Relaxed structures: V4Cr

In V4Cr, every V atom was replaced by Zr, Nb or Ta. Each began in the structure of V4Cr, and the atoms and the lattice relaxed within its symmetry.

V4Cr (R-3m), relaxed in vdW-DF3-opt1 (Quantum ESPRESSO):
{"group": "R-3m", "cell": {"a": 4.13, "c": 12.762}, "sites": [["Cr", "3a", 0, 0, 0], ["V", "6c", 0, 0, 0.1956], ["V", "6c", 0, 0, 0.3971]]}

Zr4Cr (R-3m), relaxed in PBEsol (our DFT code) (doubtful: two programs disagree under PBEsol):
{"group": "R-3m", "cell": {"a": 4.859, "c": 14.49}, "sites": [["Cr", "3a", 0, 0, 0], ["Zr", "6c", 0, 0, 0.1725], ["Zr", "6c", 0, 0, 0.3914]]}

Zr4Cr (R-3m), relaxed in vdW-DF3-opt1 (Quantum ESPRESSO):
{"group": "R-3m", "cell": {"a": 4.866, "c": 14.553}, "sites": [["Cr", "3a", 0, 0, 0], ["Zr", "6c", 0, 0, 0.1727], ["Zr", "6c", 0, 0, 0.3914]]}

Zr4Cr (R-3m), relaxed in r2SCAN+rVV10 (our DFT code):
{"group": "R-3m", "cell": {"a": 4.913, "c": 14.603}, "sites": [["Cr", "3a", 0, 0, 0], ["Zr", "6c", 0, 0, 0.1708], ["Zr", "6c", 0, 0, 0.3909]]}

Zr4Cr (R-3m), relaxed in HSE06 (our DFT code):
{"group": "R-3m", "cell": {"a": 4.923, "c": 14.665}, "sites": [["Cr", "3a", 0, 0, 0], ["Zr", "6c", 0, 0, 0.1689], ["Zr", "6c", 0, 0, 0.3911]]}

Nb4Cr (R-3m), relaxed in PBEsol (our DFT code):
{"group": "R-3m", "cell": {"a": 4.483, "c": 13.998}, "sites": [["Cr", "3a", 0, 0, 0], ["Nb", "6c", 0, 0, 0.196], ["Nb", "6c", 0, 0, 0.3951]]}

Nb4Cr (R-3m), relaxed in vdW-DF3-opt1 (Quantum ESPRESSO):
{"group": "R-3m", "cell": {"a": 4.483, "c": 14.102}, "sites": [["Cr", "3a", 0, 0, 0], ["Nb", "6c", 0, 0, 0.1962], ["Nb", "6c", 0, 0, 0.395]]}

Nb4Cr (R-3m), relaxed in r2SCAN+rVV10 (our DFT code):
{"group": "R-3m", "cell": {"a": 4.485, "c": 14.255}, "sites": [["Cr", "3a", 0, 0, 0], ["Nb", "6c", 0, 0, 0.195], ["Nb", "6c", 0, 0, 0.3944]]}

Nb4Cr (R-3m), relaxed in HSE06 (our DFT code):
{"group": "R-3m", "cell": {"a": 4.429, "c": 14.597}, "sites": [["Cr", "3a", 0, 0, 0], ["Nb", "6c", 0, 0, 0.1934], ["Nb", "6c", 0, 0, 0.3929]]}

Ta4Cr (R-3m), relaxed in vdW-DF3-opt1 (Quantum ESPRESSO):
{"group": "R-3m", "cell": {"a": 4.529, "c": 13.922}, "sites": [["Cr", "3a", 0, 0, 0], ["Ta", "6c", 0, 0, 0.1941], ["Ta", "6c", 0, 0, 0.3948]]}

Ta4Cr (R-3m), held on the lattice of V4Cr, relaxed in r2SCAN (our DFT code):
{"group": "R-3m", "cell": {"a": 4.152, "c": 12.865}, "sites": [["Cr", "3a", 0, 0, 0], ["Ta", "6c", 0, 0, 0.1954], ["Ta", "6c", 0, 0, 0.3947]]}

Ta4Cr (R-3m), held on the lattice of V4Cr, relaxed in PBEsol (our DFT code):
{"group": "R-3m", "cell": {"a": 4.127, "c": 12.736}, "sites": [["Cr", "3a", 0, 0, 0], ["Ta", "6c", 0, 0, 0.196], ["Ta", "6c", 0, 0, 0.395]]}

Ta4Cr (R-3m), held on the lattice of V4Cr, relaxed in vdW-DF3-opt1 (Quantum ESPRESSO):
{"group": "R-3m", "cell": {"a": 4.13, "c": 12.763}, "sites": [["Cr", "3a", 0, 0, 0], ["Ta", "6c", 0, 0, 0.1962], ["Ta", "6c", 0, 0, 0.3951]]}

Ta4Cr (R-3m), held on the lattice of V4Cr, relaxed in r2SCAN+rVV10 (our DFT code):
{"group": "R-3m", "cell": {"a": 4.143, "c": 12.826}, "sites": [["Cr", "3a", 0, 0, 0], ["Ta", "6c", 0, 0, 0.1954], ["Ta", "6c", 0, 0, 0.3947]]}

Ta4Cr (R-3m), held on the lattice of V4Cr, relaxed in HSE06 (our DFT code):
{"group": "R-3m", "cell": {"a": 4.104, "c": 12.952}, "sites": [["Cr", "3a", 0, 0, 0], ["Ta", "6c", 0, 0, 0.1944], ["Ta", "6c", 0, 0, 0.3939]]}
